Relaxed structures: K4NaAt5

Films of K4NaAt5 with (11-20) faces were cut to different thicknesses. Each has the bulk's composition, and bare surfaces. Indices refer to the conventional cell of the ordered crystal (R-3m). On the cubic axes of the simpler crystal in which Na and K aren't told apart, (11-20) is of the type {110}. The in-plane lattice was held at the bulk's, and all atoms relaxed.

K4NaAt5 (R-3m), relaxed in r2SCAN+rVV10:
{"group": "R-3m", "cell": {"a": 4.976, "c": 61.598}, "sites": [["At", "3b", 0, 0, 0.5], ["At", "6c", 0, 0, 0.0978], ["At", "6c", 0, 0, 0.3047], ["K", "6c", 0, 0, 0.2011], ["K", "6c", 0, 0, 0.3966], ["Na", "3a", 0, 0, 0]]}

The (11-20) surface of K4NaAt5 (R-3m), 5.0 Å film, relaxed in HSE06:
20
Lattice="21.0909 -0.0019 0 -1.2212 8.7078 0 0 0 15.4909" pbc="T T F"
At 10.545 -0.001 6.361
At 1.599 1.982 6.374
At 14.44 3.461 6.407
At 5.429 5.245 6.407
At 18.271 6.724 6.374
K 16.957 0.785 6.68
K 2.912 7.921 6.68
K 7.997 2.637 6.795
K 11.873 6.069 6.795
Na -0.611 4.354 7.293
Na 0 0 8.198
K 12.483 1.715 8.696
K 7.386 6.991 8.696
K 3.523 3.567 8.811
K 16.347 5.139 8.811
At 6.04 0.891 9.084
At 18.882 2.37 9.117
At 9.935 4.353 9.129
At 0.988 6.336 9.117
At 13.83 7.815 9.084

The (11-20) surface of K4NaAt5 (R-3m), 5.0 Å film, relaxed in PBEsol:
20
Lattice="20.7085 -0.0003 0 -1.1984 8.5455 0 0 0 15.4909" pbc="T T F"
At 10.354 0 6.379
At 1.588 1.947 6.377
At 14.182 3.401 6.423
At 5.328 5.144 6.423
At 17.922 6.598 6.377
K 16.651 0.772 6.668
K 2.859 7.773 6.668
K 7.851 2.587 6.784
K 11.659 5.958 6.784
Na -0.599 4.273 7.257
Na 0 0 8.234
K 12.258 1.686 8.706
K 7.252 6.86 8.706
K 3.458 3.5 8.822
K 16.052 5.045 8.822
At 5.927 0.871 9.068
At 18.522 2.326 9.113
At 9.755 4.273 9.112
At 0.989 6.22 9.113
At 13.583 7.674 9.068

The (11-20) surface of K4NaAt5 (R-3m), 5.0 Å film, relaxed in r2SCAN:
20
Lattice="20.9773 0.0009 0 -1.2135 8.6527 0 0 0 15.4909" pbc="T T F"
At 10.489 0 6.37
At 1.597 1.98 6.372
At 14.366 3.442 6.422
At 5.398 5.211 6.422
At 18.167 6.674 6.372
K 16.871 0.781 6.642
K 2.893 7.872 6.642
K 7.954 2.624 6.762
K 11.81 6.03 6.762
Na -0.607 4.326 7.274
Na 0 0 8.217
K 12.417 1.704 8.729
K 7.347 6.95 8.729
K 3.499 3.546 8.849
K 16.265 5.108 8.849
At 6.004 0.885 9.069
At 18.774 2.348 9.119
At 9.882 4.327 9.121
At 0.99 6.306 9.119
At 13.76 7.769 9.069

The (11-20) surface of K4NaAt5 (R-3m), 5.0 Å film, relaxed in r2SCAN+rVV10:
20
Lattice="20.7331 0.0065 0 -1.197 8.5356 0 0 0 15.4909" pbc="T T F"
At 10.367 0.003 6.374
At 1.584 1.965 6.368
At 14.205 3.397 6.43
At 5.332 5.145 6.43
At 17.952 6.577 6.368
K 16.681 0.772 6.615
K 2.855 7.77 6.615
K 7.862 2.593 6.737
K 11.674 5.949 6.737
Na -0.599 4.268 7.262
Na 0 0 8.229
K 12.273 1.682 8.754
K 7.263 6.861 8.754
K 3.454 3.503 8.875
K 16.083 5.039 8.875
At 5.93 0.877 9.061
At 18.55 2.309 9.123
At 9.768 4.271 9.116
At 0.986 6.233 9.123
At 13.606 7.665 9.061

The (11-20) surface of K4NaAt5 (R-3m), 7.5 Å film, relaxed in HSE06:
30
Lattice="21.0909 -0.0019 0 -1.2212 8.7078 0 0 0 17.9818" pbc="T T F"
At 10.545 -0.001 6.411
At 14.39 3.431 6.374
At 5.48 5.275 6.374
K 16.984 0.792 6.482
K 2.886 7.913 6.482
At 1.498 1.868 6.556
K 8.004 2.623 6.557
K 11.866 6.083 6.557
At 18.372 6.838 6.556
Na -0.611 4.354 6.986
Na 0 0 8.991
At 6.049 0.883 8.991
K 12.481 1.723 8.991
At 18.764 2.51 8.991
K 3.606 3.573 8.991
At 9.935 4.353 8.991
K 16.263 5.133 8.991
At 1.106 6.196 8.991
K 7.389 6.983 8.991
At 13.821 7.823 8.991
Na -0.611 4.354 10.996
At 1.498 1.868 11.425
K 8.004 2.623 11.424
K 11.866 6.083 11.424
At 18.372 6.838 11.425
K 16.984 0.792 11.5
K 2.886 7.913 11.5
At 10.545 -0.001 11.571
At 14.39 3.431 11.608
At 5.48 5.275 11.608

The (11-20) surface of K4NaAt5 (R-3m), 7.5 Å film, relaxed in PBEsol:
30
Lattice="20.7085 -0.0003 0 -1.1984 8.5455 0 0 0 17.9818" pbc="T T F"
At 14.128 3.367 6.421
At 5.382 5.178 6.421
At 10.354 0 6.456
K 16.662 0.78 6.502
K 2.848 7.765 6.502
At 1.483 1.816 6.59
K 7.858 2.575 6.584
K 11.652 5.971 6.584
At 18.028 6.729 6.59
Na -0.599 4.273 6.987
Na 0 0 8.991
At 5.942 0.862 8.991
K 12.253 1.693 8.991
At 18.41 2.45 8.991
K 3.539 3.501 8.991
At 9.755 4.273 8.991
K 15.971 5.044 8.991
At 1.1 6.095 8.991
K 7.257 6.852 8.991
At 13.568 7.683 8.991
Na -0.599 4.273 10.994
At 1.483 1.816 11.392
K 7.858 2.575 11.398
K 11.652 5.971 11.398
At 18.028 6.729 11.392
At 10.354 0 11.525
K 16.662 0.78 11.479
K 2.848 7.765 11.479
At 14.128 3.367 11.561
At 5.382 5.178 11.561

The (11-20) surface of K4NaAt5 (R-3m), 7.5 Å film, relaxed in r2SCAN:
30
Lattice="20.9773 0.0009 0 -1.2135 8.6527 0 0 0 17.9818" pbc="T T F"
At 10.489 0 6.426
At 14.31 3.409 6.388
At 5.454 5.245 6.388
K 16.887 0.786 6.467
K 2.877 7.868 6.467
At 1.503 1.854 6.561
K 7.961 2.607 6.552
K 11.803 6.047 6.552
At 18.261 6.799 6.561
Na -0.607 4.326 6.988
Na 0 0 8.991
At 6.017 0.876 8.991
K 12.413 1.714 8.991
At 18.649 2.49 8.991
K 3.594 3.551 8.991
At 9.882 4.327 8.991
K 16.17 5.102 8.991
At 1.115 6.163 8.991
K 7.351 6.94 8.991
At 13.747 7.778 8.991
Na -0.607 4.326 10.994
At 1.503 1.854 11.421
K 7.961 2.607 11.43
K 11.803 6.047 11.43
At 18.261 6.799 11.421
K 16.887 0.786 11.515
K 2.877 7.868 11.515
At 10.489 0 11.556
At 14.31 3.409 11.594
At 5.454 5.245 11.594

The (11-20) surface of K4NaAt5 (R-3m), 7.5 Å film, relaxed in r2SCAN+rVV10:
30
Lattice="20.7331 0.0065 0 -1.197 8.5356 0 0 0 17.9818" pbc="T T F"
At 10.367 0.003 6.442
At 14.145 3.362 6.402
At 5.391 5.181 6.402
K 16.691 0.775 6.457
K 2.845 7.768 6.457
At 1.491 1.828 6.574
K 7.867 2.574 6.551
K 11.669 5.968 6.551
At 18.045 6.714 6.574
Na -0.599 4.268 6.99
Na 0 0 8.991
At 5.945 0.862 8.991
K 12.269 1.693 8.991
At 18.426 2.447 8.991
K 3.555 3.508 8.991
At 9.768 4.271 8.991
K 15.981 5.034 8.991
At 1.11 6.095 8.991
K 7.267 6.849 8.991
At 13.591 7.68 8.991
Na -0.599 4.268 10.991
At 1.491 1.828 11.408
K 7.867 2.574 11.43
K 11.669 5.968 11.43
At 18.045 6.714 11.408
At 10.367 0.003 11.539
K 16.691 0.775 11.525
K 2.845 7.768 11.525
At 14.145 3.362 11.58
At 5.391 5.181 11.58

The (11-20) surface of K4NaAt5 (R-3m), 10.0 Å film, relaxed in HSE06:
40
Lattice="21.0909 -0.0019 0 -1.2212 8.7078 0 0 0 20.4726" pbc="T T F"
At 10.545 -0.001 6.282
At 14.392 3.405 6.256
At 5.477 5.301 6.256
At 1.475 1.878 6.501
K 8.018 2.639 6.544
K 11.852 6.067 6.544
At 18.395 6.827 6.501
K 17.04 0.825 6.591
K 2.829 7.881 6.591
Na -0.611 4.354 7.201
Na 0 0 8.738
K 12.468 1.717 8.772
K 3.635 3.599 8.772
K 16.234 5.107 8.772
K 7.402 6.989 8.772
At 6.093 0.913 8.95
At 9.935 4.353 8.987
At 13.776 7.793 8.95
At 18.794 2.521 9.15
At 1.075 6.185 9.15
At 1.686 1.831 11.322
At 18.184 6.875 11.322
At 10.545 -0.001 11.486
At 14.387 3.439 11.522
At 5.483 5.267 11.522
K 16.845 0.753 11.7
K 8.012 2.635 11.7
Na -0.611 4.354 11.734
K 11.858 6.07 11.7
K 3.025 7.953 11.7
Na 0 0 13.272
K 12.462 1.713 13.929
K 3.44 3.527 13.881
K 16.43 5.179 13.881
K 7.407 6.993 13.929
At 19.005 2.474 13.971
At 0.864 6.232 13.971
At 6.088 0.947 14.216
At 9.935 4.353 14.19
At 13.782 7.759 14.216

The (11-20) surface of K4NaAt5 (R-3m), 10.0 Å film, relaxed in PBEsol:
40
Lattice="20.7085 -0.0003 0 -1.1984 8.5455 0 0 0 20.4726" pbc="T T F"
At 14.128 3.341 6.324
At 5.382 5.204 6.324
At 10.354 0 6.358
At 1.463 1.823 6.548
At 18.047 6.723 6.548
K 7.871 2.591 6.605
K 11.639 5.954 6.605
K 16.722 0.819 6.656
K 2.788 7.726 6.656
Na -0.599 4.273 7.2
Na 0 0 8.796
K 12.241 1.691 8.807
K 3.569 3.523 8.798
K 15.941 5.022 8.798
K 7.269 6.854 8.807
At 5.986 0.889 8.994
At 9.755 4.273 9.026
At 13.525 7.656 8.994
At 18.453 2.481 9.194
At 1.058 6.064 9.194
At 1.657 1.792 11.279
At 17.853 6.754 11.279
At 10.354 0 11.446
At 14.124 3.383 11.478
At 5.386 5.162 11.478
K 16.541 0.75 11.675
K 7.868 2.582 11.665
Na -0.599 4.273 11.677
K 11.642 5.964 11.665
K 2.97 7.796 11.675
Na 0 0 13.272
K 3.388 3.453 13.817
K 16.123 5.092 13.817
K 12.239 1.682 13.868
At 18.647 2.45 13.924
At 0.864 6.095 13.924
K 7.272 6.864 13.868
At 5.982 0.932 14.149
At 9.755 4.273 14.115
At 13.529 7.614 14.149

The (11-20) surface of K4NaAt5 (R-3m), 10.0 Å film, relaxed in r2SCAN:
40
Lattice="20.9773 0.0009 0 -1.2135 8.6527 0 0 0 20.4726" pbc="T T F"
At 10.489 0 6.313
At 14.314 3.384 6.283
At 5.45 5.27 6.283
At 1.48 1.861 6.512
K 7.974 2.625 6.542
K 11.789 6.029 6.542
At 18.284 6.792 6.512
K 16.943 0.822 6.585
K 2.821 7.831 6.585
Na -0.607 4.326 7.178
Na 0 0 8.778
K 12.401 1.71 8.802
K 3.617 3.571 8.796
K 16.146 5.083 8.796
K 7.363 6.944 8.802
At 6.063 0.905 8.966
At 9.882 4.327 9.001
At 13.701 7.748 8.966
At 18.688 2.514 9.158
At 1.076 6.139 9.158
At 1.682 1.813 11.315
At 18.082 6.841 11.315
At 10.489 0 11.472
At 14.308 3.422 11.507
At 5.456 5.231 11.507
K 16.753 0.756 11.676
K 7.97 2.617 11.671
Na -0.607 4.326 11.695
K 11.794 6.036 11.671
K 3.011 7.897 11.676
Na 0 0 13.295
K 12.396 1.703 13.931
K 3.427 3.505 13.887
K 16.336 5.149 13.887
K 7.368 6.951 13.931
At 18.89 2.466 13.961
At 0.874 6.188 13.961
At 6.057 0.943 14.189
At 9.882 4.327 14.159
At 13.707 7.71 14.189

The (11-20) surface of K4NaAt5 (R-3m), 10.0 Å film, relaxed in r2SCAN+rVV10:
40
Lattice="20.7331 0.0065 0 -1.197 8.5356 0 0 0 20.4726" pbc="T T F"
At 10.367 0.003 6.349
At 14.146 3.333 6.313
At 5.39 5.209 6.313
At 1.467 1.836 6.537
At 18.069 6.706 6.537
K 16.75 0.814 6.594
K 7.881 2.595 6.55
K 11.655 5.948 6.55
K 2.786 7.728 6.594
Na -0.599 4.268 7.184
Na 0 0 8.808
K 12.257 1.69 8.83
K 3.579 3.53 8.817
K 15.957 5.012 8.817
K 7.279 6.852 8.83
At 5.992 0.896 8.981
At 9.768 4.271 9.016
At 13.544 7.646 8.981
At 18.472 2.477 9.177
At 1.064 6.065 9.177
At 1.662 1.797 11.295
At 17.874 6.745 11.295
At 10.367 0.003 11.457
At 14.142 3.378 11.492
At 5.394 5.164 11.492
K 7.877 2.584 11.643
K 11.659 5.958 11.643
K 16.556 0.744 11.656
Na -0.599 4.268 11.664
K 2.98 7.798 11.656
Na 0 0 13.289
K 12.254 1.68 13.922
At 18.667 2.438 13.935
K 3.384 3.46 13.879
K 16.152 5.082 13.879
At 0.869 6.104 13.935
K 7.282 6.862 13.922
At 9.768 4.271 14.123
At 5.988 0.941 14.16
At 13.548 7.601 14.16
